Relaxed surfaces of CdSe2 (Pbca)

Miller indices refer to the conventional cell with roughly a = 6.6 Å, b = 6.6 Å, c = 13.1 Å. A slab's termination, or an adsorbate's site, needn't be the most stable one. Unless it was free, the lattice is the bulk crystal's, which may come from another functional.

A (001) slab (8 Cd and 16 Se atoms), relaxed in r2SCAN:
24
Lattice="6.6858 0 0 0 6.6947 0 0 0 25.815" pbc="T T F"
Se 2.682 2.039 7.054
Se 0.661 5.387 7.054
Cd 0.252 1.266 8.081
Cd 3.091 4.613 8.081
Se 4.064 0.6 8.364
Se 5.965 3.947 8.364
Se 0.731 0.52 10.64
Se 2.612 3.867 10.64
Cd 3.496 1.213 11.035
Cd 6.532 4.56 11.035
Se 6.021 1.946 11.917
Se 4.008 5.294 11.917
Se 2.678 1.401 13.898
Se 0.665 4.748 13.898
Cd 0.154 2.135 14.78
Cd 3.189 5.482 14.78
Se 4.074 2.828 15.175
Se 5.955 6.175 15.175
Se 0.721 2.747 17.451
Se 2.622 6.095 17.451
Cd 3.595 2.081 17.734
Cd 6.434 5.429 17.734
Se 6.025 1.308 18.761
Se 4.004 4.655 18.761

A (001) slab (8 Cd and 16 Se atoms), relaxed in r2SCAN:
24
Lattice="6.6858 0 0 0 6.6947 0 0 0 25.8238" pbc="T T F"
Se 0.676 0.568 7.069
Se 2.667 3.915 7.069
Cd 3.158 1.405 8.03
Cd 0.185 4.752 8.03
Se 5.968 2.035 8.335
Se 4.061 5.383 8.335
Se 2.6 1.305 10.677
Se 0.743 4.652 10.677
Cd 6.572 1.991 11.101
Cd 3.457 5.339 11.101
Se 4.001 2.739 11.939
Se 6.028 6.087 11.939
Se 0.658 2.739 13.884
Se 2.685 6.087 13.884
Cd 3.229 1.991 14.722
Cd 0.114 5.339 14.722
Se 5.942 1.305 15.147
Se 4.086 4.652 15.147
Se 2.625 2.035 17.489
Se 0.718 5.383 17.489
Cd 6.501 1.405 17.794
Cd 3.528 4.752 17.794
Se 4.019 0.568 18.755
Se 6.01 3.915 18.755

A (010) slab (16 Cd and 32 Se atoms), relaxed in r2SCAN:
48
Lattice="6.6858 0 0 0 13.4833 0 0 0 26.6295" pbc="T T F"
Se 0.695 9.148 7.132
Se 4.038 11.077 7.132
Se 6.035 0.997 7.745
Se 2.692 5.744 7.745
Cd 3.259 8.543 8.08
Cd 6.602 11.682 8.08
Se 5.979 7.807 8.512
Se 2.636 12.418 8.512
Cd 3.609 1.605 8.84
Cd 0.266 5.136 8.84
Se 0.787 2.304 9.147
Se 4.13 4.438 9.147
Se 2.582 9.083 10.646
Se 5.925 11.142 10.646
Cd 6.533 8.481 11.206
Cd 3.19 11.744 11.206
Se 4.112 0.969 11.424
Se 0.769 5.773 11.424
Cd 0.12 1.746 11.823
Cd 3.463 4.996 11.823
Se 3.99 7.787 12.043
Se 0.647 12.438 12.043
Se 2.723 2.408 12.697
Se 6.066 4.334 12.697
Se 0.62 9.15 13.932
Se 3.963 11.075 13.932
Se 6.039 1.045 14.587
Se 2.696 5.697 14.587
Cd 3.223 8.488 14.807
Cd 6.566 11.737 14.807
Se 5.917 7.711 15.205
Se 2.574 12.514 15.205
Cd 3.496 1.739 15.424
Cd 0.153 5.002 15.424
Se 0.761 2.341 15.984
Se 4.104 4.4 15.984
Se 2.556 9.045 17.482
Se 5.899 11.18 17.482
Cd 6.419 8.347 17.789
Cd 3.077 11.878 17.789
Se 4.05 1.065 18.117
Se 0.707 5.677 18.117
Cd 0.084 1.801 18.549
Cd 3.426 4.94 18.549
Se 3.994 7.739 18.885
Se 0.651 12.486 18.885
Se 2.648 2.406 19.497
Se 5.991 4.335 19.497

A (100) slab (16 Cd and 32 Se atoms), relaxed in r2SCAN:
48
Lattice="6.6947 0 0 0 13.4833 0 0 0 25.8011" pbc="T T F"
Se 1.942 0.925 7.109
Se 3.876 4.266 7.052
Se 1.405 7.667 7.109
Se 6.167 11.007 7.052
Cd 4.388 1.763 8.071
Cd 1.452 5.015 8.086
Cd 5.654 8.505 8.071
Cd 1.895 11.757 8.086
Se 5.343 5.648 8.336
Se 4.699 12.389 8.336
Se 0.519 2.301 8.437
Se 2.829 9.043 8.437
Se 3.859 2.428 10.647
Se 2.033 5.739 10.612
Se 6.183 9.169 10.647
Se 1.314 12.481 10.612
Cd 4.772 5.096 11.016
Cd 5.27 11.838 11.016
Cd 1.152 1.808 11.158
Cd 2.195 8.549 11.158
Se 5.26 1.033 11.947
Se 4.782 7.775 11.947
Se 0.591 4.429 11.964
Se 2.757 11.171 11.964
Se 3.938 4.429 13.837
Se 6.104 11.171 13.837
Se 1.913 1.033 13.854
Se 1.435 7.775 13.854
Cd 4.499 1.808 14.644
Cd 5.543 8.549 14.644
Cd 1.424 5.096 14.785
Cd 1.923 11.838 14.785
Se 0.512 2.428 15.154
Se 5.381 5.739 15.19
Se 2.835 9.169 15.154
Se 4.661 12.481 15.19
Se 3.866 2.301 17.364
Se 6.176 9.043 17.364
Se 1.995 5.648 17.465
Se 1.352 12.389 17.465
Cd 1.041 1.763 17.73
Cd 4.799 5.015 17.715
Cd 2.306 8.505 17.73
Cd 5.243 11.757 17.715
Se 5.289 0.925 18.692
Se 0.528 4.266 18.749
Se 4.753 7.667 18.692
Se 2.819 11.007 18.749

A (011) slab (16 Cd and 32 Se atoms), relaxed in r2SCAN:
48
Lattice="6.6858 0 0 0 15.0539 0 0 0 25.6164" pbc="T T F"
Se 1.212 5.182 6.79
Se 4.063 2.782 7.281
Se 6.275 10.798 7.833
Se 3.212 4.93 7.952
Cd 6.455 3.555 8.132
Cd 3.761 10.789 8.173
Se 6.083 14.723 8.21
Se 2.615 8.47 8.422
Cd 3.598 0.659 8.91
Se 0.811 1.309 9.183
Se 2.662 12.965 9.223
Cd 0.055 8.771 9.5
Cd 6.539 12.589 9.886
Se 4.078 8.036 10.258
Se 5.94 4.458 10.687
Cd 3.268 5.375 10.827
Se 0.646 6.35 11.06
Se 4.022 12.411 11.111
Se 4.063 1.131 11.52
Se 0.752 10.371 11.596
Cd 0.06 1.935 11.912
Se 2.649 2.944 12.099
Se 0.653 14.302 12.237
Cd 3.43 9.856 12.305
Cd 3.256 14.129 13.311
Se 6.033 9.684 13.38
Se 4.037 5.988 13.517
Cd 6.625 6.997 13.705
Se 5.934 13.615 14.021
Se 2.623 7.801 14.097
Se 2.664 11.575 14.505
Se 6.04 2.582 14.557
Cd 3.418 3.557 14.789
Se 0.746 4.474 14.929
Se 2.608 0.896 15.359
Cd 0.147 11.397 15.731
Cd 6.631 0.161 16.117
Se 5.875 7.622 16.433
Se 4.024 11.02 16.394
Cd 3.088 8.273 16.706
Se 4.071 0.462 17.195
Se 0.603 9.263 17.407
Cd 2.925 13.197 17.443
Cd 0.231 5.377 17.485
Se 3.474 4.002 17.664
Se 0.411 13.188 17.784
Se 2.623 6.149 18.336
Se 5.473 3.75 18.826
